Relaxed point defects in CSi (P3m1)

Each is one defect in a periodic cell, named by the atoms that it adds and removes. Nearby atoms may have rearranged, and its site needn't be the most stable one. Unless it was free, the lattice is the bulk crystal's, which may come from another functional.

One Si vacancy (C54Si53, net moment 0.2 μB), relaxed in r2SCAN:
107
Lattice="-9.2402 0 0 4.6201 -8.0022 0 -13.8603 8.0022 15.3982" pbc="T T T"
Si -4.62 -6.224 0.597
Si -1.544 -6.225 0.632
Si 1.544 -6.225 0.632
Si -6.157 -3.559 0.632
Si -3.084 -3.559 0.632
Si 0 -3.557 0.627
Si -7.701 -0.885 0.632
Si -4.62 -0.889 0.628
Si -1.539 -0.885 0.632
Si -1.565 -6.213 3.009
Si 1.565 -6.213 3.009
Si -6.157 -3.583 3.009
Si -3.083 -3.583 3.009
Si 0 -3.557 3.004
Si -7.722 -0.873 3.009
Si -4.62 -0.889 3.007
Si -1.518 -0.873 3.009
C -7.705 -4.443 3.672
C -1.535 -4.443 3.672
C -9.24 -1.784 3.672
C -6.161 -1.779 3.675
C -3.079 -1.779 3.675
C -4.62 0.89 3.675
C -4.62 -4.249 3.774
C -10.95 0.791 3.774
C -7.53 0.791 3.774
C -4.62 -4.457 5.261
C -7.704 -4.444 5.289
C -1.536 -4.444 5.289
C -9.24 -1.783 5.289
C -6.165 -1.781 5.273
C -3.075 -1.781 5.273
C -10.771 0.895 5.261
C -7.71 0.895 5.261
C -4.62 0.895 5.273
Si -10.777 -2.669 5.941
Si -7.703 -2.669 5.941
Si -4.62 -2.655 5.947
Si -12.331 -0.006 5.947
Si -9.24 -0.007 5.927
Si -6.149 -0.006 5.947
Si -13.86 2.671 5.941
Si -10.786 2.671 5.927
Si -7.694 2.671 5.927
C -10.781 -2.667 7.831
C -7.699 -2.667 7.831
C -4.62 -2.662 7.832
C -12.325 -0.003 7.832
C -9.24 0 7.821
C -6.155 -0.003 7.832
C -13.86 2.666 7.831
C -10.78 2.667 7.821
C -7.7 2.667 7.821
Si -12.32 -1.778 8.462
Si -9.24 -1.777 8.456
Si -6.16 -1.778 8.462
Si -13.86 0.889 8.462
Si -10.779 0.89 8.452
Si -7.701 0.89 8.452
Si -15.401 3.556 8.456
Si -12.319 3.556 8.456
Si -9.24 3.555 8.452
C -12.32 -1.779 10.347
C -9.24 -1.778 10.344
C -6.161 -1.779 10.347
C -13.86 0.89 10.347
C -10.78 0.889 10.34
C -7.7 0.889 10.34
C -15.401 3.556 10.344
C -12.32 3.556 10.344
C -9.24 3.557 10.34
Si -13.86 -0.889 10.975
Si -10.78 -0.889 10.973
Si -7.7 -0.889 10.973
Si -15.401 1.778 10.973
Si -12.32 1.778 10.973
Si -9.24 1.778 10.968
Si -16.941 4.445 10.973
Si -13.86 4.446 10.974
Si -10.78 4.445 10.973
C -13.86 -0.889 12.863
C -10.781 -0.889 12.861
C -7.699 -0.889 12.861
C -15.4 1.777 12.861
C -12.32 1.777 12.861
C -9.24 1.778 12.857
C -16.941 4.446 12.861
C -13.86 4.446 12.864
C -10.779 4.446 12.861
Si -15.4 0 13.494
Si -12.32 0 13.494
Si -9.24 -0.001 13.49
Si -16.94 2.668 13.49
Si -13.86 2.666 13.497
Si -10.781 2.668 13.49
Si -18.48 5.335 13.494
Si -15.401 5.335 13.497
Si -12.319 5.335 13.497
C -15.401 0 15.39
C -12.32 0 15.39
C -9.24 -0.003 15.388
C -16.938 2.669 15.388
C -13.86 2.665 15.394
C -10.783 2.669 15.388
C -18.48 5.334 15.39
C -15.403 5.336 15.394
C -12.318 5.336 15.394
